Relaxed structures from a DFT study of an N vacancy near the interface of Si3N4 on Si(111)

They can include metastable forms and reference structures, such as a clean host or a free molecule. Learned potentials proposed many of the starting structures, and made any amorphous part.

A periodic cell (H25N82Si172, net moment 1 μB), relaxed in r2SCAN:
279
Lattice="11.5491 0 0 0 13.3358 0 -0.9832 0.6514 26.3475" pbc="T T T"
Si 7.411 6.511 0.448
Si 1.606 3.386 0.48
Si 11.111 6.671 0.478
Si 3.6 6.932 0.59
Si 11.215 0.307 0.72
Si 5.26 3.614 0.681
Si 1.782 10.162 0.666
Si 5.696 10.213 0.713
Si 3.479 0.181 0.754
Si 9.355 10.23 0.902
Si 9.332 3.37 0.999
Si 7.482 0.182 1.139
Si 1.627 5.685 1.168
Si 11.325 8.973 1.308
Si 7.49 8.86 1.365
Si 5.432 5.764 1.532
Si 3.69 9.105 1.476
Si 1.564 12.386 1.48
Si 5.457 12.409 1.541
Si 3.48 2.381 1.553
Si 7.244 2.477 1.602
Si 9.298 5.65 1.593
Si 11.322 2.407 1.709
Si 9.429 12.414 1.785
Si 1.664 5.694 3.659
Si 11.324 9.016 3.744
Si 7.455 8.987 3.777
Si 3.641 9.059 3.828
Si 3.557 2.392 3.901
Si 7.382 2.421 3.939
Si 5.509 5.747 3.891
Si 9.345 5.711 3.93
Si 1.629 12.398 3.854
Si 5.481 12.413 3.883
Si 11.304 2.382 4.018
Si 9.423 12.39 4.068
Si 1.696 7.905 4.54
Si 3.56 4.621 4.627
Si 11.313 4.63 4.648
Si 9.393 7.948 4.623
Si 3.569 11.278 4.613
Si 7.419 11.251 4.594
Si 1.67 1.259 4.737
Si 5.481 1.29 4.707
Si 9.328 1.305 4.739
Si 7.413 4.625 4.717
Si 5.532 7.957 4.672
Si 11.33 11.219 4.687
Si 1.696 7.909 6.932
Si -0.256 4.61 7.014
Si 3.586 4.602 7.016
Si 9.378 7.941 6.986
Si 5.521 7.957 7.026
Si -0.233 11.274 7.024
Si 3.591 11.28 6.955
Si 7.413 11.278 6.97
Si 1.679 1.273 7.084
Si 5.511 1.29 7.056
Si 9.337 1.283 7.089
Si 7.441 4.617 7.058
Si 1.69 10.145 7.715
Si 9.352 10.177 7.71
Si 1.653 3.512 7.847
Si -0.235 6.827 7.757
Si 3.607 6.809 7.799
Si 7.437 6.841 7.796
Si 5.498 10.187 7.796
Si -0.263 13.516 7.84
Si 3.609 13.473 7.801
Si 5.528 3.513 7.86
Si 9.358 3.498 7.862
Si 7.405 13.49 7.862
Si 1.692 10.178 10.037
Si 9.353 10.179 10.032
Si -0.23 6.816 10.104
Si 7.42 6.829 10.143
Si 3.633 13.464 10.133
Si 1.647 3.518 10.223
Si 5.569 3.51 10.247
Si 9.348 3.476 10.239
Si 3.631 6.783 10.168
Si 5.499 10.188 10.16
Si -0.255 13.551 10.211
Si 7.401 13.484 10.258
Si -0.25 9.076 10.711
Si 3.611 2.36 10.832
Si 3.561 9.023 10.833
Si 7.448 9.066 10.837
Si 9.359 5.736 10.871
Si 1.693 12.393 10.873
Si 9.373 12.366 10.882
Si 1.685 5.754 11.008
Si -0.278 2.442 11.118
Si 5.552 5.722 11.11
Si 5.475 12.361 11.114
Si 7.447 2.348 11.164
Si -0.272 9.082 12.998
Si 3.607 2.354 13.127
Si 3.481 9.046 13.145
Si 9.361 5.806 13.19
Si 7.403 9.083 13.154
Si 9.383 12.345 13.205
Si 1.675 12.453 13.209
Si 1.779 5.806 13.397
Si 7.473 2.307 13.643
Si -0.294 2.572 13.554
Si 5.6 5.734 13.556
Si 5.406 12.319 13.555
Si 9.369 8.049 13.87
Si -0.196 11.255 13.883
Si 1.667 1.366 14.026
Si 5.439 8.09 13.995
Si 7.455 11.246 14.024
Si 3.645 4.482 14.087
Si 1.533 8.063 14.07
Si -0.249 5.036 14.204
Si 3.392 11.124 14.168
Si 9.541 1.067 14.295
Si 5.318 1.214 14.334
Si 7.643 4.657 14.341
H 7.642 11.038 15.493
N 9.684 8.225 15.588
N 5.393 8.698 15.617
N 0.152 11.225 15.622
N 1.953 1.454 15.735
N 3.527 3.884 15.691
H 7.103 2.144 15.789
N -0.539 5.872 15.821
N 1.042 8.432 15.793
N 3.005 10.456 15.809
N 9.86 13.591 15.857
N 8.103 4.806 16.037
H 9.37 9.115 15.965
N 4.778 1.234 16.065
H 6.147 8.356 16.21
Si 3.341 2.245 16.309
Si -0.419 7.617 16.309
Si 1.334 10.109 16.316
H 1.537 0.775 16.379
Si 9.729 5.006 16.646
Si 4.312 9.578 16.619
H -0.284 3.173 16.674
Si -0.574 12.4 16.657
N 7.16 2.249 16.801
N 10.295 3.39 16.871
Si 8.779 13.371 17.198
Si 7.107 3.94 17.258
Si 4.023 4.399 17.281
N 7.059 13.017 17.256
Si 5.948 1.151 17.368
N 5.632 4.619 17.503
H 3.231 7.639 17.508
H 8.196 7.861 17.534
H 3.512 12.453 17.58
H 1.983 5.412 17.686
N 5.233 10.583 17.657
N 9.683 11.915 17.669
N 0.661 13.059 17.728
N 3.674 8.511 17.787
N 3.256 2.874 17.888
N 10.849 8.152 18.039
N 0.998 10.403 18.014
Si 6.629 11.508 18.024
N 2.923 5.524 18.052
H 0.316 0.558 18.199
N 9.585 5.805 18.167
Si 9.66 2.72 18.303
N 9.404 1.045 18.44
Si 9.284 7.431 18.403
N 7.867 10.369 18.534
N 3.223 12.164 18.509
N 8.175 3.608 18.639
Si 1.557 11.934 18.709
H 10.094 5.375 18.932
N 5.133 1.433 19.009
Si 0.107 9.327 19.03
Si 9.265 11.215 19.142
H 0.173 3.512 19.196
Si 4.47 11.166 19.158
Si 4.454 8.381 19.294
Si 3.759 2.553 19.448
N 6.146 8.133 19.375
H 7.349 1.056 19.541
N -0.587 2.9 19.465
N 5.9 12.076 19.463
Si 7.367 9.267 19.69
Si 3.08 5.568 19.765
Si 8.71 0.666 19.95
H 1.65 1.674 19.907
N 8.488 7.777 19.997
N 10.364 10.146 20.005
N 3.737 7.115 20.139
Si 7.782 4.181 20.165
N 4.153 9.828 20.248
Si 5.583 13.582 20.162
N 4.065 4.149 20.27
N 6.603 5.424 20.285
N 1.229 8.979 20.314
N 8.63 12.328 20.334
N 1.497 11.95 20.445
N 2.43 1.984 20.481
Si 6.836 7.022 20.471
N 1.559 6.105 20.602
Si 2.244 7.684 20.835
H 9.093 7.869 20.822
N 9.271 4.514 20.932
Si 10.372 3.163 21.035
N 9.169 1.815 21.166
N 6.766 3.244 21.225
Si 5.502 4.417 21.217
N 7.249 9.953 21.23
N 4.377 12.934 21.26
Si 1.391 10.451 21.353
N 6.557 0.666 21.557
Si 2.765 12.51 21.614
Si 7.806 11.555 21.748
N 0.362 3.963 21.836
Si 10.226 10.065 21.782
Si 7.599 1.964 21.963
Si 0.637 5.642 21.964
Si 3.816 9.684 22.012
N 6.533 7.369 22.146
Si 2.05 1.973 22.194
N 2.753 10.939 22.333
N 2.788 8.291 22.353
Si 9.386 5.039 22.517
N 10.627 6.233 22.471
N 0.189 10.261 22.5
Si 6.646 8.988 22.558
N 9.193 11.176 22.64
Si 5.499 13.132 22.562
N 9.535 8.674 22.703
N 2.412 13.687 22.746
N 5.169 4.998 22.856
N 6.584 11.923 23.024
N 5.122 9.592 23.054
N 0.564 1.907 23.171
N 3.305 2.705 23.242
N 8.018 5.492 23.328
N 9.925 3.612 23.394
H 2.425 5.686 23.44
N 1.51 6.138 23.401
Si 6.429 6.124 23.386
Si 0.072 3.513 23.494
Si 10.387 7.47 23.638
N 7.787 1.907 23.661
Si 1.919 7.823 23.797
Si 8.959 9.909 23.812
Si 3.284 1.078 24.008
Si 4.366 3.871 23.983
N 4.947 13.904 23.995
N 7.325 9.552 24.098
Si 0.365 9.713 24.141
Si 5.988 10.679 24.078
Si 6.332 1.53 24.55
Si 9.098 2.66 24.579
Si 0.569 1.69 24.88
N 5.564 2.985 24.862
N 10.296 9.932 24.875
Si 8.312 5.679 25.012
H 3.813 8.215 25.026
H 2.08 11.043 25.037
N 9.641 6.857 25.145
N 0.628 3.479 25.15
H 6.244 3.658 25.215
N 6.697 6.45 25.152
N 2.951 7.695 25.195
H 4.923 12.257 25.206
N 10.333 1.464 25.34
H 3.472 5.669 25.296
N 1.134 10.764 25.28
N 2.148 0.984 25.365
N 3.857 4.731 25.37
H 10.337 10.797 25.4
N 5.075 11.261 25.378
N 8.514 4.016 25.596
H 7.66 13.34 25.582
H 8.283 11.252 25.793
N 7.052 0.768 25.851

A periodic cell (H25N82Si172, charge +3), relaxed in r2SCAN:
279
Lattice="11.5491 0 0 0 13.3358 0 -0.9832 0.6514 26.3475" pbc="T T T"
Si 1.607 3.399 0.474
Si 7.414 6.529 0.463
Si 11.141 6.73 0.508
Si 3.603 6.95 0.586
Si 1.8 10.187 0.649
Si 11.22 0.311 0.726
Si 5.26 3.636 0.673
Si 5.699 10.229 0.717
Si 3.491 0.198 0.761
Si 9.366 10.244 0.902
Si 9.32 3.37 1.003
Si 7.497 0.198 1.145
Si 1.642 5.699 1.176
Si 11.348 9.013 1.336
Si 7.501 8.88 1.368
Si 5.437 5.782 1.536
Si 3.702 9.124 1.474
Si 1.581 12.405 1.489
Si 5.471 12.427 1.547
Si 3.488 2.402 1.55
Si 7.237 2.492 1.62
Si 9.321 5.674 1.591
Si 11.329 2.424 1.704
Si 9.44 12.425 1.793
Si 1.666 5.704 3.659
Si 7.46 8.996 3.774
Si 11.333 9.032 3.758
Si 3.641 9.072 3.823
Si 3.561 2.405 3.896
Si 7.381 2.43 3.95
Si 9.345 5.712 3.931
Si 5.508 5.761 3.891
Si 1.634 12.406 3.857
Si 5.486 12.425 3.885
Si 11.303 2.392 4.011
Si 9.425 12.397 4.073
Si 1.707 7.915 4.545
Si 3.565 4.635 4.629
Si 11.322 4.64 4.65
Si 9.401 7.956 4.619
Si 3.578 11.291 4.62
Si 7.426 11.26 4.599
Si 1.678 1.272 4.731
Si 5.485 1.3 4.714
Si 9.333 1.314 4.744
Si 7.414 4.636 4.72
Si 5.539 7.973 4.67
Si 11.34 11.233 4.698
Si 1.697 7.915 6.931
Si -0.259 4.616 7.012
Si 3.585 4.609 7.012
Si 9.377 7.945 6.979
Si 5.521 7.966 7.02
Si -0.232 11.283 7.029
Si 3.592 11.286 6.958
Si 7.411 11.285 6.969
Si 1.678 1.281 7.075
Si 5.508 1.297 7.058
Si 9.336 1.289 7.089
Si 7.439 4.625 7.057
Si 1.699 10.152 7.722
Si 9.358 10.184 7.714
Si 1.657 3.521 7.846
Si -0.229 6.837 7.758
Si 3.615 6.82 7.799
Si 7.442 6.851 7.798
Si 5.506 10.195 7.804
Si -0.257 13.526 7.844
Si 3.614 13.483 7.806
Si 5.531 3.523 7.863
Si 9.362 3.506 7.863
Si 7.41 13.497 7.868
Si 1.692 10.184 10.039
Si 9.346 10.182 10.032
Si -0.234 6.82 10.099
Si 7.412 6.833 10.14
Si 3.63 13.468 10.135
Si 1.639 3.523 10.217
Si 5.564 3.514 10.242
Si 9.341 3.476 10.234
Si 3.628 6.787 10.161
Si 5.494 10.193 10.162
Si -0.256 13.558 10.209
Si 7.394 13.486 10.256
Si -0.243 9.085 10.717
Si 3.612 2.369 10.842
Si 3.568 9.028 10.845
Si 7.453 9.07 10.848
Si 9.364 5.741 10.872
Si 1.7 12.402 10.884
Si 9.379 12.374 10.891
Si 1.69 5.761 11.006
Si -0.275 2.449 11.124
Si 5.554 5.728 11.114
Si 5.479 12.365 11.124
Si 7.449 2.353 11.169
Si -0.287 9.087 12.997
Si 3.596 2.353 13.133
Si 9.343 5.801 13.183
Si 3.47 9.047 13.153
Si 7.388 9.08 13.16
Si 9.371 12.339 13.207
Si 1.674 12.451 13.213
Si 1.77 5.815 13.386
Si -0.302 2.575 13.547
Si 5.587 5.735 13.549
Si 7.46 2.3 13.634
Si 5.397 12.315 13.557
Si 9.371 8.05 13.879
Si -0.189 11.261 13.899
Si 1.672 1.367 14.049
Si 5.435 8.095 14.017
Si 7.457 11.243 14.042
Si 3.65 4.483 14.108
Si 1.533 8.075 14.089
Si -0.245 5.054 14.213
Si 3.395 11.124 14.193
Si 9.554 1.064 14.31
Si 7.644 4.659 14.347
Si 5.314 1.217 14.351
H 7.645 11.04 15.509
N 9.688 8.221 15.588
N 5.382 8.683 15.639
N 0.154 11.226 15.629
N 3.525 3.897 15.708
N 1.948 1.465 15.753
H 7.085 2.143 15.78
N -0.534 5.872 15.817
N 1.042 8.434 15.8
N 3.004 10.454 15.819
N 9.861 13.583 15.857
N 8.101 4.81 16.032
H 9.354 9.099 15.979
N 4.772 1.238 16.07
H 6.13 8.331 16.235
Si 3.338 2.255 16.331
Si -0.417 7.617 16.318
Si 1.334 10.111 16.332
H 1.528 0.789 16.4
Si 9.729 5.003 16.638
Si 4.303 9.568 16.643
H -0.283 3.174 16.653
Si -0.571 12.399 16.672
N 7.151 2.251 16.791
N 10.29 3.38 16.832
Si 8.771 13.354 17.194
Si 7.104 3.939 17.252
Si 4.027 4.411 17.302
N 7.05 13.013 17.254
Si 5.947 1.151 17.377
N 5.638 4.629 17.512
H 3.218 7.631 17.531
H 8.18 7.833 17.511
H 3.511 12.454 17.596
H 1.99 5.421 17.723
N 5.221 10.576 17.674
N 9.679 11.903 17.665
N 0.659 13.063 17.738
N 3.654 8.508 17.808
N 3.267 2.884 17.907
N 10.843 8.148 18.039
N 0.99 10.406 18.024
Si 6.617 11.505 18.027
N 2.931 5.529 18.085
H 0.311 0.56 18.209
N 9.594 5.798 18.16
Si 9.661 2.707 18.267
N 9.402 1.035 18.424
Si 9.273 7.424 18.385
N 7.858 10.364 18.523
N 3.219 12.167 18.525
N 8.183 3.599 18.617
Si 1.554 11.937 18.722
H 10.18 5.402 18.889
N 5.14 1.433 19.018
Si 0.102 9.32 19.035
H 0.205 3.478 19.142
Si 9.257 11.204 19.138
Si 4.462 11.165 19.178
Si 4.437 8.385 19.315
N -0.571 2.888 19.415
N 6.131 8.134 19.376
Si 3.774 2.561 19.467
N 5.898 12.071 19.469
H 7.363 1.062 19.552
Si 7.352 9.271 19.681
Si 3.09 5.571 19.798
Si 8.723 0.652 19.94
H 1.695 1.609 19.933
N 8.477 7.78 19.974
N 10.35 10.131 20.007
Si 7.788 4.162 20.14
N 3.734 7.122 20.178
Si 5.578 13.574 20.169
N 4.085 4.156 20.303
N 6.631 5.42 20.294
N 1.22 8.977 20.322
N 4.138 9.828 20.272
N 8.634 12.318 20.332
N 2.444 2.001 20.499
Si 6.833 7.024 20.458
N 1.492 11.954 20.459
N 1.56 6.101 20.631
H 9.105 7.873 20.775
N 9.27 4.462 20.921
Si 2.232 7.686 20.86
Si 10.396 3.126 20.979
N 9.198 1.79 21.162
N 6.79 3.228 21.216
Si 5.538 4.411 21.226
N 7.243 9.959 21.224
N 4.376 12.923 21.271
Si 1.376 10.452 21.358
N 6.566 0.649 21.558
Si 2.762 12.505 21.632
Si 7.799 11.56 21.747
N 0.316 3.966 21.838
Si 10.211 10.066 21.776
Si 7.617 1.942 21.953
Si 0.633 5.64 21.978
Si 3.787 9.678 22.038
N 6.534 7.384 22.138
Si 2.078 1.971 22.208
N 10.609 6.227 22.428
N 2.743 8.292 22.392
N 2.727 10.937 22.358
Si 9.445 4.952 22.49
Si 6.624 9.01 22.546
N 0.165 10.255 22.5
N 9.185 11.167 22.648
Si 5.503 13.124 22.568
N 9.493 8.675 22.723
N 2.431 13.691 22.764
N 5.3 4.977 22.889
N 6.584 11.914 23.033
N 5.104 9.591 23.067
N 0.582 1.909 23.175
N 3.334 2.716 23.254
N 9.911 3.596 23.438
N 8.257 5.822 23.354
Si 6.482 6.176 23.398
Si 0.064 3.5 23.499
N 1.435 6.112 23.457
Si 9.729 7.202 23.48
N 7.784 1.903 23.655
H 2.279 5.581 23.665
Si 1.865 7.791 23.82
Si 8.944 9.926 23.838
Si 3.305 1.084 24.023
Si 4.411 3.873 23.998
N 4.961 13.899 24.007
N 7.31 9.545 24.103
Si 0.347 9.742 24.145
Si 5.975 10.678 24.088
Si 6.339 1.522 24.558
Si 9.091 2.623 24.594
Si 0.584 1.689 24.885
N 5.565 2.968 24.908
N 10.292 9.882 24.883
H 3.797 8.207 24.993
H 2.035 11.157 24.98
Si 8.33 5.685 25.135
N 0.631 3.479 25.152
N 6.715 6.444 25.162
N 9.632 6.896 25.199
N 2.931 7.709 25.193
H 4.922 12.266 25.207
N 10.337 1.46 25.348
H 6.248 3.633 25.269
H 3.564 5.728 25.274
N 1.127 10.8 25.258
N 2.161 0.991 25.375
N 3.885 4.766 25.359
H 10.342 10.728 25.439
N 5.072 11.271 25.386
N 8.477 4.002 25.584
H 7.677 13.344 25.596
H 8.307 11.256 25.786
N 7.087 0.788 25.861

A periodic cell (H25N82Si172, charge +3), relaxed in r2SCAN:
279
Lattice="11.5491 0 0 0 13.3358 0 -0.9832 0.6514 26.3475" pbc="T T T"
Si 7.428 6.513 0.443
Si 1.612 3.38 0.485
Si 11.135 6.685 0.496
Si 3.562 6.925 0.6
Si 11.219 0.308 0.716
Si 5.274 3.607 0.678
Si 1.796 10.135 0.676
Si 5.7 10.212 0.718
Si 3.489 0.182 0.761
Si 9.337 10.235 0.933
Si 9.342 3.382 1
Si 7.494 0.183 1.14
Si 1.623 5.67 1.21
Si 11.324 8.981 1.335
Si 7.489 8.854 1.385
Si 5.439 5.769 1.507
Si 3.709 9.096 1.488
Si 1.575 12.382 1.469
Si 5.469 12.412 1.546
Si 3.494 2.385 1.56
Si 7.259 2.479 1.605
Si 9.312 5.661 1.599
Si 11.332 2.408 1.715
Si 9.439 12.422 1.797
Si 1.666 5.689 3.681
Si 7.453 8.988 3.786
Si 11.328 9.017 3.76
Si 3.641 9.058 3.836
Si 1.631 12.391 3.845
Si 3.562 2.393 3.901
Si 7.387 2.426 3.938
Si 9.353 5.718 3.932
Si 5.508 5.756 3.872
Si 5.486 12.416 3.884
Si 11.306 2.381 4.019
Si 9.424 12.395 4.076
Si 3.573 4.625 4.631
Si 1.703 7.905 4.552
Si 9.397 7.954 4.632
Si 3.577 11.283 4.617
Si 7.426 11.253 4.602
Si 1.679 1.257 4.731
Si 5.492 1.294 4.711
Si 9.333 1.31 4.748
Si 7.417 4.635 4.707
Si 11.318 4.63 4.66
Si 5.537 7.959 4.679
Si 11.337 11.223 4.693
Si 1.695 7.909 6.937
Si -0.259 4.609 7.019
Si 3.588 4.602 7.013
Si 7.439 4.622 7.048
Si 9.376 7.943 6.989
Si 5.519 7.957 7.027
Si -0.233 11.276 7.027
Si 3.591 11.28 6.957
Si 7.411 11.281 6.971
Si 1.679 1.271 7.075
Si 5.511 1.292 7.055
Si 9.336 1.285 7.092
Si 1.698 10.147 7.723
Si 9.357 10.181 7.718
Si 1.659 3.513 7.845
Si -0.231 6.831 7.763
Si 3.613 6.813 7.804
Si 7.441 6.844 7.8
Si 5.505 10.19 7.803
Si -0.257 13.52 7.843
Si 3.617 13.477 7.804
Si 5.535 3.518 7.862
Si 9.359 3.503 7.865
Si 7.41 13.493 7.871
Si 1.691 10.181 10.04
Si 9.345 10.182 10.035
Si -0.235 6.817 10.104
Si 7.411 6.83 10.143
Si 3.632 13.464 10.132
Si 1.641 3.519 10.216
Si 5.566 3.512 10.242
Si 9.339 3.475 10.236
Si 3.627 6.783 10.165
Si 5.493 10.191 10.162
Si -0.257 13.555 10.208
Si 7.394 13.484 10.258
Si -0.244 9.083 10.72
Si 3.614 2.365 10.838
Si 3.567 9.025 10.847
Si 7.452 9.067 10.849
Si 9.363 5.739 10.877
Si 1.7 12.399 10.881
Si 9.379 12.373 10.893
Si 1.689 5.758 11.009
Si -0.275 2.447 11.122
Si 5.554 5.726 11.117
Si 5.479 12.363 11.125
Si 7.448 2.352 11.172
Si -0.288 9.089 12.999
Si 3.598 2.352 13.128
Si 9.342 5.802 13.188
Si 3.47 9.049 13.154
Si 7.388 9.082 13.161
Si 9.37 12.344 13.208
Si 1.674 12.45 13.209
Si 1.769 5.817 13.388
Si -0.302 2.579 13.546
Si 7.459 2.304 13.637
Si 5.587 5.737 13.553
Si 5.398 12.318 13.557
Si 9.37 8.053 13.882
Si -0.191 11.265 13.898
Si 1.672 1.367 14.042
Si 5.435 8.098 14.02
Si 7.457 11.245 14.042
Si 3.65 4.483 14.101
Si 1.532 8.079 14.09
Si -0.246 5.059 14.218
Si 3.397 11.127 14.191
Si 9.552 1.072 14.308
Si 5.317 1.22 14.351
Si 7.644 4.662 14.355
H 7.645 11.043 15.51
N 9.684 8.226 15.592
N 5.385 8.694 15.64
N 0.153 11.235 15.628
N 1.949 1.459 15.745
N 3.524 3.891 15.699
H 7.096 2.15 15.789
N -0.534 5.88 15.822
N 1.04 8.443 15.8
N 3.006 10.461 15.82
N 9.855 13.596 15.857
N 8.103 4.813 16.039
H 9.347 9.102 15.982
N 4.775 1.243 16.07
H 6.136 8.347 16.235
Si 3.335 2.252 16.325
Si -0.419 7.626 16.32
Si 1.334 10.121 16.329
H 1.522 0.79 16.394
Si 9.732 5.009 16.646
Si 4.303 9.575 16.644
H -0.282 3.181 16.669
Si -0.578 12.41 16.666
N 7.16 2.252 16.801
N 10.287 3.385 16.837
Si 8.765 13.368 17.194
Si 7.11 3.942 17.264
Si 4.03 4.408 17.288
N 7.044 13.016 17.261
Si 5.947 1.157 17.378
N 5.638 4.625 17.501
H 3.231 7.63 17.523
H 8.189 7.85 17.528
H 3.522 12.454 17.587
H 2.004 5.454 17.693
N 5.22 10.579 17.683
N 9.672 11.912 17.657
N 0.653 13.074 17.733
N 3.654 8.512 17.807
N 3.258 2.886 17.9
N 10.843 8.163 18.042
N 0.996 10.418 18.022
Si 6.616 11.509 18.036
N 2.947 5.545 18.055
H 0.309 0.573 18.206
N 9.598 5.807 18.165
Si 9.656 2.715 18.275
N 9.394 1.044 18.428
Si 9.279 7.43 18.398
N 7.856 10.364 18.527
N 3.223 12.175 18.517
N 8.182 3.611 18.635
Si 1.558 11.956 18.711
H 10.117 5.381 18.925
N 5.138 1.438 19.017
Si 0.091 9.346 19.027
H 0.173 3.515 19.145
Si 9.247 11.222 19.13
Si 4.459 11.171 19.181
Si 4.442 8.385 19.311
N -0.581 2.897 19.42
N 6.133 8.125 19.375
H 7.347 1.072 19.549
Si 3.765 2.556 19.459
N 5.898 12.073 19.485
Si 7.352 9.262 19.68
Si 3.096 5.576 19.766
Si 8.71 0.671 19.943
H 1.639 1.729 19.916
N 8.484 7.78 19.99
N 10.352 10.164 19.999
Si 7.798 4.18 20.165
N 3.718 7.134 20.179
Si 5.595 13.59 20.172
N 4.073 4.16 20.281
N 6.614 5.418 20.282
N 1.192 9.003 20.336
N 4.128 9.825 20.272
N 8.611 12.331 20.316
N 1.503 11.975 20.448
N 2.439 1.979 20.494
Si 6.837 7.016 20.465
N 1.536 6.105 20.552
Si 2.197 7.69 20.819
H 9.099 7.867 20.804
N 9.294 4.521 20.928
Si 10.386 3.157 20.99
N 9.187 1.818 21.158
N 6.785 3.239 21.227
Si 5.52 4.414 21.222
N 7.221 9.943 21.222
Si 1.385 10.488 21.347
N 4.379 12.96 21.269
N 6.585 0.652 21.573
Si 2.773 12.526 21.622
Si 7.753 11.565 21.718
N 0.339 3.923 21.795
Si 10.209 10.111 21.761
Si 0.652 5.58 21.898
Si 7.622 1.965 21.97
Si 3.774 9.672 22.031
N 6.539 7.362 22.139
Si 2.072 1.964 22.205
N 2.739 10.946 22.345
N 2.68 8.285 22.384
Si 9.428 5.044 22.511
N 10.694 6.248 22.47
Si 6.602 8.981 22.541
N 0.167 10.37 22.5
N 9.143 11.179 22.611
Si 5.497 13.143 22.576
N 9.629 8.71 22.747
N 2.427 13.684 22.772
N 5.205 4.996 22.867
N 6.54 11.894 23.015
N 5.075 9.548 23.071
N 0.59 1.915 23.182
N 3.329 2.708 23.25
N 8.073 5.536 23.321
N 9.954 3.644 23.419
H 2.487 5.494 23.352
N 1.571 5.944 23.351
Si 6.467 6.126 23.386
Si 0.095 3.519 23.49
Si 10.461 7.482 23.625
N 7.811 1.927 23.669
Si 1.885 7.609 23.751
Si 8.909 9.931 23.792
Si 3.304 1.085 24.026
Si 4.398 3.868 23.989
N 4.967 13.917 24.014
N 7.296 9.534 24.079
Si 0.204 9.912 24.132
Si 5.951 10.658 24.073
Si 6.357 1.542 24.56
Si 9.122 2.684 24.585
Si 0.587 1.702 24.89
N 5.592 2.997 24.886
N 10.21 10.047 24.892
Si 8.376 5.713 25.001
H 3.614 8.342 24.988
H 2.101 10.979 24.986
N 9.737 6.897 25.131
N 0.645 3.486 25.157
H 6.278 3.675 25.217
N 6.757 6.469 25.153
N 2.809 7.747 25.185
H 4.927 12.25 25.212
N 10.348 1.477 25.347
H 3.433 5.64 25.303
N 1.173 10.683 25.272
N 2.162 0.99 25.378
N 3.878 4.733 25.37
N 5.051 11.248 25.377
H 10.199 10.864 25.491
N 8.546 4.053 25.601
H 7.688 13.349 25.588
H 8.225 11.251 25.827
N 7.077 0.774 25.858
